Relaxed structures from a DFT study of the aqueous equilibrium [AsO2(HO2)2]⁻ + H2O2 + H2O ⇌ [As(HO2)3(OH)3]⁻; ligand, in any protonation state: peroxide

They can include metastable forms and fragments. Learned potentials proposed many of the starting structures.

A dissolved species (1 As, 6 H and 9 O atoms, charge -1, singlet), relaxed in B3LYP-D4 in a continuum of water:
16
pbc="F F F"
As -0.004 0.13 0.367
O 0.77 -2.582 0.43
O 0.213 -1.601 -0.463
O 1.146 1.032 -2.064
O -0.126 0.704 -1.474
O -2.734 0.876 0.181
O -1.868 -0.268 0.052
O 1.784 0.412 0.465
O -0.367 1.782 1.013
O -0.048 -0.587 2.032
H 1.732 -2.45 0.331
H 1.361 0.226 -2.569
H -2.832 1.178 -0.74
H 2.065 0.74 -0.411
H -1.327 1.925 0.901
H 0.233 -1.518 1.949

A dissolved species (1 As, 4 H and 8 O atoms, charge -1, singlet), relaxed in B3LYP-D4 in a continuum of water:
13
pbc="F F F"
As -0.431 -0.053 -0.083
O 0.926 0.648 -1.276
O 2.003 -0.306 -1.446
O 0.084 1.167 1.189
O 1.425 1.689 1.047
O -1.898 -0.373 1.039
O -1.513 -1.244 2.12
O 0.175 -1.61 -0.106
O -1.644 0.619 -1.18
H -1.088 -1.993 1.651
H 1.563 1.623 0.068
H 1.59 -1.12 -1.046
H -1.192 0.952 -1.976

A dissolved species (1 As, 6 H and 9 O atoms, charge -1, singlet), relaxed in B3LYP-D4 in a continuum of water:
16
pbc="F F F"
As -0.005 -0.422 0.284
O -2.52 0.461 1.256
O -1.914 -0.574 0.456
O 0.109 0.47 -2.383
O -0.233 0.925 -1.06
O 2.419 0.503 -0.904
O 1.898 -0.368 0.117
O 0.078 0.966 1.471
O -0.187 -1.784 -0.912
O 0.311 -1.693 1.548
H -2.838 1.092 0.584
H 1.089 0.515 -2.339
H 2.439 1.374 -0.467
H -0.842 1.154 1.742
H -0.205 -1.376 -1.798
H 0.401 -1.245 2.404

A dissolved species (1 As, 6 H and 9 O atoms, charge -1, singlet), relaxed in B3LYP-D4 in a continuum of water:
16
pbc="F F F"
As 0.12 -0.12 0.066
O -2.649 0.119 -0.525
O -1.573 -0.839 -0.518
O 0.514 -2.039 2.092
O -0.139 -0.78 1.836
O 1.117 1.67 -1.829
O 0.228 0.545 -1.716
O 0.747 -1.723 -0.548
O -0.671 1.399 0.699
O 1.763 0.503 0.536
H -2.648 0.44 -1.446
H 1.368 -1.766 2.475
H 0.542 2.428 -1.614
H 0.84 -2.3 0.235
H -1.609 1.355 0.428
H 2.051 1.109 -0.171

A dissolved species with 12 outer waters (1 As, 30 H and 21 O atoms, charge -1, singlet), relaxed in B3LYP-D4 in a continuum of water:
52
pbc="F F F"
As 0.318 -0.226 -0.089
O -2.506 -0.418 -0.344
O -1.301 -1.182 -0.497
O 1.259 -1.788 2.055
O 0.249 -0.83 1.699
O 1 1.436 -2.234
O 0.185 0.3 -1.89
O 1.134 -1.766 -0.638
O -0.637 1.218 0.56
O 1.866 0.69 0.176
H -2.609 0.059 -1.219
H 1.82 -1.217 2.661
H 0.337 2.18 -2.118
H 1.525 -2.18 0.156
H -1.58 0.95 0.561
H 1.998 1.23 -0.63
O 4.234 0.36 1.496
H 3.419 0.457 0.947
H 4.71 1.197 1.391
O 0.368 1.873 3.063
H 0.466 2.834 3.126
H 0.03 1.694 2.152
O -1.592 0.533 4.538
H -0.924 1.077 4.061
H -1.961 -0.059 3.843
O -2.762 1.013 -2.621
H -2.345 0.52 -3.382
H -3.675 1.194 -2.891
O -2.319 -1.281 2.541
H -2.826 -0.95 1.781
H -1.387 -1.243 2.221
O 1.114 0.205 -4.699
H 1.565 0.629 -5.445
H 1.179 0.837 -3.948
O 0.035 -1.19 5.957
H -0.57 -0.575 5.472
H -0.509 -1.553 6.671
O -1.06 2.989 -1.596
H -1.726 2.408 -2.029
H -0.937 2.559 -0.722
O 2.239 -2.004 -3.218
H 1.854 -1.886 -2.324
H 1.869 -1.271 -3.75
O 2.465 0.031 3.597
H 1.787 0.728 3.449
H 3.196 0.255 2.977
O -1.465 -2.619 -2.838
H -1.396 -2.133 -1.982
H -2.289 -3.125 -2.774
O -1.611 -0.468 -4.562
H -1.559 -1.291 -4.017
H -0.674 -0.202 -4.693
